Relaxed structures from a DFT study of the step N-H* + Si(nPr)Cl3 → N-Si(nPr)Cl2* + HCl on β-Si3N4(0001) with 6.0 NH2 and 6.0 NH per nm²

They can include metastable forms, forms that only their symmetry keeps from distorting, and reference structures, such as a clean host or a free molecule. Many lattices were held, and may come from another functional. Learned potentials proposed many of the starting structures, and made any amorphous part.

A slab (3 C, 2 Cl, 51 H, 69 N and 46 Si atoms), relaxed in r2SCAN+rVV10 with the first 60 atoms held:
171
Lattice="13.1581 0 0 -6.5791 11.3953 0 0 0 22" pbc="T T F"
H 10.907 0.976 4.75
H 6.859 1.361 4.75
H 1.971 1.461 4.75
H 4.328 4.775 4.75
H 0.28 5.159 4.75
H 8.55 5.26 4.75
H -2.251 8.573 4.75
H 6.859 8.958 4.75
H 1.971 9.058 4.75
H 4.546 1.866 5.11
H -0.657 2.727 5.11
H 9.269 3.005 5.109
H -2.033 5.664 5.11
H 5.922 6.525 5.11
H 2.689 6.803 5.109
H 4.546 9.463 5.11
H -0.657 10.323 5.11
H -3.89 10.602 5.109
N 8.772 0 5.947
Si 10.487 0.212 5.947
Si 7.731 1.379 5.947
Si 1.52 2.207 5.947
N -0.203 2.392 5.947
N 4.609 2.426 5.947
N 8.752 2.779 5.947
N 2.193 3.798 5.947
Si 3.908 4.011 5.947
Si 1.152 5.177 5.947
Si 8.099 6.006 5.947
N -1.97 6.225 5.947
N 6.376 6.191 5.947
N 2.173 6.577 5.947
N -4.386 7.597 5.947
Si -2.672 7.809 5.947
Si 7.731 8.975 5.947
Si 1.52 9.804 5.947
N -0.203 9.989 5.947
N 4.609 10.023 5.947
N -4.406 10.375 5.947
N 4.386 0 7.399
N 10.985 1.02 7.399
N 1.97 1.372 7.399
N 6.783 1.406 7.399
Si 5.059 1.591 7.399
Si -1.152 2.42 7.399
Si 9.251 3.586 7.399
N -2.193 3.799 7.399
N 4.406 4.818 7.399
N 0.203 5.205 7.399
N 8.549 5.171 7.399
Si -1.52 5.389 7.399
Si 5.427 6.218 7.399
Si 2.672 7.384 7.399
N 4.386 7.597 7.399
N -2.173 8.617 7.399
N 1.97 8.969 7.399
N 6.782 9.003 7.399
Si 5.059 9.188 7.399
Si -1.152 10.017 7.399
Si -3.908 11.183 7.399
N -0.22 2.393 8.844
N 4.619 2.414 8.844
N 8.762 2.791 8.844
Si 3.914 3.998 8.85
N -1.961 6.211 8.844
N 6.36 6.189 8.844
N 2.182 6.591 8.844
Si -2.665 7.797 8.85
Si 7.739 8.987 8.85
N -0.219 9.987 8.845
N 4.614 10.008 8.845
N -4.401 10.39 8.842
Si 10.492 0.2 8.852
Si 7.739 1.39 8.853
Si 1.505 2.209 8.851
N 2.192 3.8 8.88
Si 1.158 5.189 8.852
Si 8.086 6.006 8.852
N -4.386 7.597 8.877
Si 1.504 9.802 8.856
N 2.192 11.392 8.883
N 10.989 1.001 10.305
N 1.952 1.379 10.304
N 6.797 1.421 10.306
Si 5.079 1.585 10.304
Si -1.165 2.408 10.306
Si 9.246 3.601 10.307
N 4.41 4.801 10.304
N 0.218 5.228 10.309
N 8.529 5.173 10.305
Si -1.505 5.388 10.308
Si 5.419 6.204 10.305
Si 2.673 7.4 10.3
N -2.17 8.601 10.3
N 1.941 8.966 10.321
N 6.794 9.017 10.302
Si 5.077 9.185 10.305
Si -1.169 10.007 10.303
Si -3.913 11.202 10.301
N 4.384 0.003 10.388
N -2.193 3.8 10.398
N 4.389 7.597 10.399
N -0.154 2.427 11.682
N 4.568 2.447 11.687
N 8.752 2.725 11.688
N 6.42 6.215 11.689
N -2.014 6.258 11.688
N 2.207 6.511 11.696
N -0.171 10.035 11.686
N 4.556 10.05 11.685
N -4.403 10.326 11.681
Si 10.474 0.232 11.773
Si 7.719 1.367 11.778
Si 1.537 2.208 11.768
Si 3.902 4.013 11.762
Si 1.145 5.156 11.771
Si 8.117 6.005 11.769
Si -2.686 7.828 11.765
Si 7.73 8.964 11.76
Si 1.516 9.825 11.775
N 8.77 0 11.932
N 2.196 3.798 11.929
N 8.767 7.595 11.919
H 3.017 6.359 12.306
H 4.157 1.813 12.374
H 9.505 2.684 12.376
H -0.504 3.092 12.373
H -2.421 5.626 12.377
H 6.088 6.902 12.367
H 4.204 9.418 12.4
H -3.641 10.271 12.36
H -0.521 10.706 12.371
H 1.902 7.884 12.855
N 10.925 1.137 13.166
N 6.73 1.284 13.185
N 2.1 1.379 13.173
N 4.333 4.927 13.167
N 0.153 5.112 13.18
N 8.678 5.181 13.176
N -2.275 8.749 13.16
N 1.96 8.877 13.163
N 6.736 8.907 13.171
H 1.803 0.423 13.308
H 11.905 1.343 13.292
H 8.371 4.231 13.331
H 5.314 5.129 13.307
H -0.504 5.867 13.324
H -1.3 8.947 13.331
H 6.099 9.677 13.323
H 6.067 2.025 13.359
H 10.494 0.816 14.023
H 7.21 0.996 14.028
H 2.043 1.91 14.032
H 3.902 4.592 14.019
H 0.637 4.877 14.036
H 8.659 5.723 14.029
H -2.72 8.436 14.013
H 7.235 8.675 14.02
H 4.514 7.615 14.147
Si 1.89 8.962 14.839
C 4.441 7.799 15.223
H 2.574 6.711 15.401
H 4.805 8.821 15.382
Cl 2.423 10.844 15.519
H 6.367 6.856 15.578
Cl -0.009 8.678 15.632
C 2.977 7.703 15.654
H 4.985 5.795 15.856
C 5.344 6.822 15.965
H 2.874 7.806 16.741
H 5.379 7.047 17.035

A slab (3 C, 2 Cl, 51 H, 69 N and 46 Si atoms), relaxed in rev-vdW-DF2 with the first 60 atoms held:
171
Lattice="13.1581 0 0 -6.5791 11.3953 0 0 0 22" pbc="T T F"
H 10.907 0.976 4.75
H 6.859 1.361 4.75
H 1.971 1.461 4.75
H 4.328 4.775 4.75
H 0.28 5.159 4.75
H 8.55 5.26 4.75
H -2.251 8.573 4.75
H 6.859 8.958 4.75
H 1.971 9.058 4.75
H 4.546 1.866 5.11
H -0.657 2.727 5.11
H 9.269 3.005 5.109
H -2.033 5.664 5.11
H 5.922 6.525 5.11
H 2.689 6.803 5.109
H 4.546 9.463 5.11
H -0.657 10.323 5.11
H -3.89 10.602 5.109
N 8.772 0 5.947
Si 10.487 0.212 5.947
Si 7.731 1.379 5.947
Si 1.52 2.207 5.947
N -0.203 2.392 5.947
N 4.609 2.426 5.947
N 8.752 2.779 5.947
N 2.193 3.798 5.947
Si 3.908 4.011 5.947
Si 1.152 5.177 5.947
Si 8.099 6.006 5.947
N -1.97 6.225 5.947
N 6.376 6.191 5.947
N 2.173 6.577 5.947
N -4.386 7.597 5.947
Si -2.672 7.809 5.947
Si 7.731 8.975 5.947
Si 1.52 9.804 5.947
N -0.203 9.989 5.947
N 4.609 10.023 5.947
N -4.406 10.375 5.947
N 4.386 0 7.399
N 10.985 1.02 7.399
N 1.97 1.372 7.399
N 6.783 1.406 7.399
Si 5.059 1.591 7.399
Si -1.152 2.42 7.399
Si 9.251 3.586 7.399
N -2.193 3.799 7.399
N 4.406 4.818 7.399
N 0.203 5.205 7.399
N 8.549 5.171 7.399
Si -1.52 5.389 7.399
Si 5.427 6.218 7.399
Si 2.672 7.384 7.399
N 4.386 7.597 7.399
N -2.173 8.617 7.399
N 1.97 8.969 7.399
N 6.782 9.003 7.399
Si 5.059 9.188 7.399
Si -1.152 10.017 7.399
Si -3.908 11.183 7.399
Si 10.494 0.207 8.867
Si 7.732 1.388 8.869
Si 1.509 2.203 8.866
N -0.219 2.396 8.856
N 4.616 2.414 8.856
N 8.764 2.789 8.856
N 2.192 3.8 8.898
Si 3.916 4.004 8.865
Si 1.151 5.188 8.868
Si 8.091 6 8.867
N -1.963 6.211 8.857
N 6.361 6.192 8.856
N 2.184 6.589 8.857
N -4.386 7.596 8.895
Si -2.662 7.803 8.865
Si 7.732 8.986 8.865
Si 1.509 9.796 8.872
N -0.218 9.989 8.857
N 4.612 10.008 8.857
N -4.399 10.388 8.854
N 2.192 11.391 8.901
N 10.997 0.999 10.334
N 1.948 1.374 10.332
N 6.796 1.427 10.335
Si 5.072 1.591 10.329
Si -1.155 2.411 10.332
Si 9.244 3.591 10.333
N 4.417 4.799 10.332
N 0.217 5.235 10.338
N 8.525 5.168 10.333
Si -1.512 5.395 10.335
Si 5.429 6.207 10.33
Si 2.671 7.39 10.326
N -2.164 8.599 10.329
N 6.792 9.024 10.33
Si 5.069 9.192 10.329
Si -1.159 10.01 10.329
Si -3.914 11.192 10.327
N 4.384 0.002 10.409
N -2.192 3.8 10.421
N 4.389 7.597 10.422
N 1.935 8.961 10.351
N -0.158 2.433 11.73
N 4.566 2.439 11.734
N 8.759 2.727 11.736
N 6.415 6.221 11.737
N -2.015 6.252 11.737
N 2.214 6.512 11.745
N -0.177 10.037 11.736
N 4.553 10.043 11.732
N -4.397 10.329 11.728
Si 10.479 0.238 11.816
Si 7.711 1.368 11.821
Si 1.541 2.2 11.811
Si 3.908 4.018 11.804
Si 1.138 5.157 11.814
Si 8.12 5.998 11.811
Si -2.682 7.835 11.807
Si 7.722 8.967 11.801
Si 1.518 9.817 11.82
N 8.769 0 11.978
N 2.197 3.798 11.976
N 8.767 7.596 11.964
H 3.042 6.339 12.347
H 4.121 1.798 12.41
H 9.537 2.658 12.412
H -0.496 3.132 12.409
H -2.46 5.613 12.415
H 6.096 6.945 12.399
H 4.16 9.4 12.429
H -3.612 10.245 12.397
H -0.516 10.743 12.409
H 1.93 7.86 12.898
N 10.921 1.162 13.214
N 6.709 1.268 13.233
N 2.124 1.368 13.221
N 4.336 4.952 13.212
N 0.133 5.096 13.229
N 8.703 5.17 13.224
N -2.285 8.778 13.207
N 1.984 8.864 13.213
N 6.714 8.893 13.216
H 1.84 0.396 13.346
H 11.909 1.386 13.331
H 5.327 5.169 13.333
H 6.028 2.007 13.4
H 8.41 4.203 13.365
H -0.546 5.845 13.363
H -1.304 8.993 13.379
H 6.061 9.664 13.362
H 10.499 0.824 14.08
H 7.2 0.993 14.086
H 2.048 1.9 14.09
H 3.921 4.598 14.076
H 0.63 4.881 14.095
H 8.652 5.712 14.087
H -2.73 8.449 14.066
H 7.225 8.674 14.074
H 4.577 7.639 14.291
Si 1.898 8.96 14.9
C 4.46 7.804 15.376
H 2.585 6.698 15.477
H 4.817 8.833 15.571
Cl 2.428 10.863 15.58
C 2.978 7.698 15.749
Cl -0.021 8.685 15.691
H 6.392 6.872 15.8
H 5.002 5.776 15.978
C 5.342 6.813 16.135
H 2.83 7.803 16.84
H 5.322 7.008 17.221

A slab (3 C, 2 Cl, 51 H, 69 N and 46 Si atoms), relaxed in PBEsol with the first 60 atoms held:
171
Lattice="13.1581 0 0 -6.5791 11.3953 0 0 0 22" pbc="T T F"
H 10.907 0.976 4.75
H 6.859 1.361 4.75
H 1.971 1.461 4.75
H 4.328 4.775 4.75
H 0.28 5.159 4.75
H 8.55 5.26 4.75
H -2.251 8.573 4.75
H 6.859 8.958 4.75
H 1.971 9.058 4.75
H 4.546 1.866 5.11
H -0.657 2.727 5.11
H 9.269 3.005 5.109
H -2.033 5.664 5.11
H 5.922 6.525 5.11
H 2.689 6.803 5.109
H 4.546 9.463 5.11
H -0.657 10.323 5.11
H -3.89 10.602 5.109
N 8.772 0 5.947
Si 10.487 0.212 5.947
Si 7.731 1.379 5.947
Si 1.52 2.207 5.947
N -0.203 2.392 5.947
N 4.609 2.426 5.947
N 8.752 2.779 5.947
N 2.193 3.798 5.947
Si 3.908 4.011 5.947
Si 1.152 5.177 5.947
Si 8.099 6.006 5.947
N -1.97 6.225 5.947
N 6.376 6.191 5.947
N 2.173 6.577 5.947
N -4.386 7.597 5.947
Si -2.672 7.809 5.947
Si 7.731 8.975 5.947
Si 1.52 9.804 5.947
N -0.203 9.989 5.947
N 4.609 10.023 5.947
N -4.406 10.375 5.947
N 4.386 0 7.399
N 10.985 1.02 7.399
N 1.97 1.372 7.399
N 6.783 1.406 7.399
Si 5.059 1.591 7.399
Si -1.152 2.42 7.399
Si 9.251 3.586 7.399
N -2.193 3.799 7.399
N 4.406 4.818 7.399
N 0.203 5.205 7.399
N 8.549 5.171 7.399
Si -1.52 5.389 7.399
Si 5.427 6.218 7.399
Si 2.672 7.384 7.399
N 4.386 7.597 7.399
N -2.173 8.617 7.399
N 1.97 8.969 7.399
N 6.782 9.003 7.399
Si 5.059 9.188 7.399
Si -1.152 10.017 7.399
Si -3.908 11.183 7.399
N 8.764 2.785 8.85
N 6.364 6.195 8.85
N 4.608 10.009 8.85
N -4.398 10.385 8.85
Si 10.493 0.208 8.86
Si 7.731 1.387 8.862
Si 1.511 2.204 8.861
N -0.216 2.398 8.85
N 4.612 2.415 8.851
N 2.192 3.8 8.898
Si 3.915 4.005 8.86
Si 1.151 5.187 8.862
Si 8.091 6.001 8.861
N -1.967 6.212 8.851
N 2.184 6.586 8.852
N -4.386 7.596 8.896
Si -2.664 7.804 8.86
Si 7.733 8.985 8.859
Si 1.51 9.797 8.866
N -0.216 9.991 8.851
N 2.192 11.392 8.9
N 11.006 1.001 10.318
N 1.946 1.367 10.32
N 6.788 1.433 10.321
Si 5.064 1.593 10.323
Si -1.151 2.417 10.323
Si 9.247 3.584 10.324
N 4.423 4.804 10.319
N 0.21 5.241 10.325
N 8.523 5.16 10.319
Si -1.519 5.395 10.326
Si 5.432 6.214 10.321
Si 2.673 7.386 10.319
N -2.157 8.602 10.316
N 1.937 8.956 10.337
N 6.786 9.029 10.316
Si 5.063 9.192 10.318
Si -1.156 10.015 10.322
Si -3.913 11.186 10.322
N 4.383 0.002 10.406
N -2.192 3.8 10.412
N 4.389 7.598 10.413
N -0.154 2.45 11.721
N 4.549 2.44 11.727
N 8.771 2.712 11.725
N -2.037 6.245 11.726
N 6.421 6.24 11.725
N 2.214 6.515 11.742
N -0.17 10.049 11.726
N 4.539 10.042 11.719
N -4.388 10.315 11.723
Si 10.474 0.241 11.79
Si 7.711 1.362 11.795
Si 1.545 2.208 11.788
Si 3.903 4.026 11.784
Si 1.136 5.16 11.793
Si 8.123 6.001 11.787
Si -2.686 7.836 11.785
Si 7.718 8.96 11.781
Si 1.524 9.816 11.799
N 8.77 -0.001 11.958
N 2.196 3.805 11.962
N 8.766 7.596 11.954
H 3.055 6.3 12.323
H 4.026 1.806 12.365
H 9.582 2.571 12.362
H -0.448 3.215 12.36
H -2.564 5.612 12.361
H 6.141 7.02 12.352
H 4.072 9.4 12.378
H -3.572 10.162 12.353
H -0.463 10.818 12.362
H 1.973 7.857 12.861
H 1.928 0.351 13.193
N 6.681 1.247 13.176
N 10.916 1.194 13.158
N 2.154 1.351 13.162
H 11.897 1.483 13.203
H 8.499 4.147 13.206
N 4.342 4.993 13.156
N 0.093 5.081 13.168
N 8.73 5.145 13.162
H 5.328 5.277 13.183
H -0.651 5.784 13.205
N -2.277 8.805 13.154
N 2.016 8.868 13.181
N 6.673 8.873 13.162
H -1.296 9.085 13.241
H 5.969 9.615 13.223
H 5.946 1.95 13.272
H 10.556 0.844 14.049
H -2.641 8.467 14.046
H 7.148 1.02 14.056
H 2.027 1.811 14.063
H 4.015 4.632 14.054
H 0.55 4.944 14.07
H 8.625 5.615 14.061
H 7.159 8.735 14.05
H 4.72 7.772 14.573
Si 1.912 9.002 14.865
H 2.583 6.738 15.406
Cl 2.494 10.89 15.517
C 4.431 7.866 15.636
Cl -0.02 8.829 15.623
C 2.918 7.729 15.776
H 4.735 8.884 15.946
H 4.92 5.808 16.159
H 6.281 6.942 16.346
C 5.188 6.836 16.461
H 2.613 7.778 16.839
H 4.954 6.934 17.536
